Relaxed surfaces of InTeI (P21/c)

Miller indices refer to the conventional cell with roughly a = 8.0 Å, b = 7.7 Å, c = 8.4 Å, beta = 117.0°. A slab's termination, or an adsorbate's site, needn't be the most stable one. Unless it was free, the lattice is the bulk crystal's, which may come from another functional.

A (100) slab (8 I, 8 In and 8 Te atoms), relaxed in r2SCAN+rVV10:
24
Lattice="7.7394 0 0 0 8.4121 0 0 0 26.3613" pbc="T T F"
I 4.687 3.751 7.136
I 6.922 7.957 7.136
Te 1.058 2.959 8.216
Te 2.811 7.165 8.216
In 6.199 3.153 9.326
In 5.41 7.359 9.326
In 2.359 1.071 9.826
In 1.511 5.277 9.826
Te 4.952 1.25 10.954
Te 6.657 5.456 10.954
I 0.861 0.377 12.008
I 3.009 4.583 12.008
I 6.878 3.276 14.354
I 4.731 7.482 14.354
Te 2.788 2.403 15.407
Te 1.082 6.609 15.407
In 5.38 2.582 16.535
In 6.229 6.788 16.535
In 1.541 0.5 17.036
In 2.329 4.706 17.036
Te 6.681 0.694 18.146
Te 4.928 4.9 18.146
I 0.817 4.108 19.226
I 3.053 8.314 19.226

A (20-1) slab (12 I, 12 In and 12 Te atoms), relaxed in r2SCAN+rVV10:
36
Lattice="7.7394 0 0 0 15.0048 0 0 0 27.0099" pbc="T T F"
I 4.919 4.651 7.229
Te 1.222 3.15 7.759
In 6.286 2.785 8.71
Te 5.191 0.302 8.806
I 6.931 8.221 9.139
In 2.669 1.193 9.203
Te 2.813 7.036 9.695
I 1.026 14.134 9.837
In 1.408 4.684 10.142
In 5.413 6.583 10.707
I 4.727 11.891 11.151
Te 6.637 4.131 11.26
I 2.93 2.86 11.717
Te 1.106 10.631 11.732
In 2.394 8.219 12.277
In 6.227 10.264 12.745
I 6.795 0.674 13.215
Te 5.005 7.804 13.272
Te 2.734 14.347 13.738
I 0.944 6.473 13.795
In 1.512 11.888 14.264
In 5.345 13.933 14.733
I 4.809 4.287 15.293
Te 6.634 11.521 15.278
Te 1.103 3.015 15.75
I 3.012 10.261 15.859
In 2.327 0.564 16.303
In 6.331 2.463 16.868
I 6.713 8.018 17.173
Te 4.927 0.111 17.315
In 5.071 5.954 17.806
I 0.808 13.931 17.871
Te 2.549 6.845 18.204
In 1.454 4.362 18.3
Te 6.518 3.997 19.251
I 2.82 2.496 19.781

A (101) slab (12 I, 12 In and 12 Te atoms), relaxed in r2SCAN+rVV10 with the first 20 atoms held:
36
Lattice="7.7394 0 0 0 14.0445 0 0 0 31.0157" pbc="T T F"
Te 4.941 1.78 11.748
Te 1.071 8.651 12.809
In 1.514 11.468 13.011
I 0.852 1.567 13.082
I 6.887 5.251 13.628
In 6.225 9.395 13.699
Te 6.669 12.211 13.901
Te 2.799 5.038 14.962
In 2.355 7.854 15.164
I 3.018 11.998 15.235
I 4.722 1.638 15.781
In 5.384 5.781 15.852
Te 4.941 8.598 16.054
Te 1.071 1.424 17.114
In 1.514 4.241 17.316
I 0.852 8.384 17.387
I 6.887 12.069 17.934
In 6.225 2.168 18.005
Te 6.669 4.985 18.207
Te 2.799 11.855 19.267
I 4.668 1.845 7.233
Te 1.146 2.484 8.706
In 6.392 1.615 9.302
I 6.777 12.656 9.353
Te 2.694 12.344 10.632
In 2.329 1.189 10.783
I 4.719 8.877 11.477
In 5.21 13.004 11.677
In 2.53 0.631 19.338
I 3.021 4.759 19.538
In 5.41 12.447 20.232
Te 5.045 1.291 20.384
I 0.962 0.979 21.663
In 1.348 12.02 21.714
Te 6.594 11.151 22.31
I 3.071 11.79 23.783

A (111) slab (12 I, 12 In and 12 Te atoms), relaxed in r2SCAN+rVV10:
36
Lattice="11.4307 0 0 -2.5516 10.8815 0 0 0 28.0841" pbc="T T F"
I 9.233 8.354 7.555
I 0.999 5.066 8.6
In -0.045 7.441 9.239
Te 1.691 9.663 9.356
Te 5.537 6.56 9.685
In 7.611 8.322 10.033
I 0.971 1.335 10.282
Te 6.118 10.732 10.316
In 4.085 8.708 10.591
I 5.581 2.197 10.917
In -0.144 10.23 11.475
Te -1.547 7.725 11.61
In 9.076 0.58 12.999
Te 10.444 3.097 13.063
I 3.388 8.593 13.243
In 4.933 2.028 13.566
I 7.021 5.516 13.708
Te 3.22 4.259 13.958
Te 2.97 0.017 14.126
I 8.048 9.641 14.377
In 1.258 2.248 14.518
I 0.251 6.565 14.842
Te 7.177 1.179 15.021
In 8.545 3.696 15.085
Te 5.186 7.432 16.474
In 3.783 4.927 16.609
I 0.61 2.079 17.167
In -0.446 6.449 17.493
I 5.22 2.941 17.802
Te 8.952 4.425 17.769
In 7.459 6.835 18.051
Te -1.898 8.597 18.399
Te 1.948 5.495 18.728
In 3.684 7.717 18.845
I 2.64 10.092 19.484
I 5.837 6.803 20.529
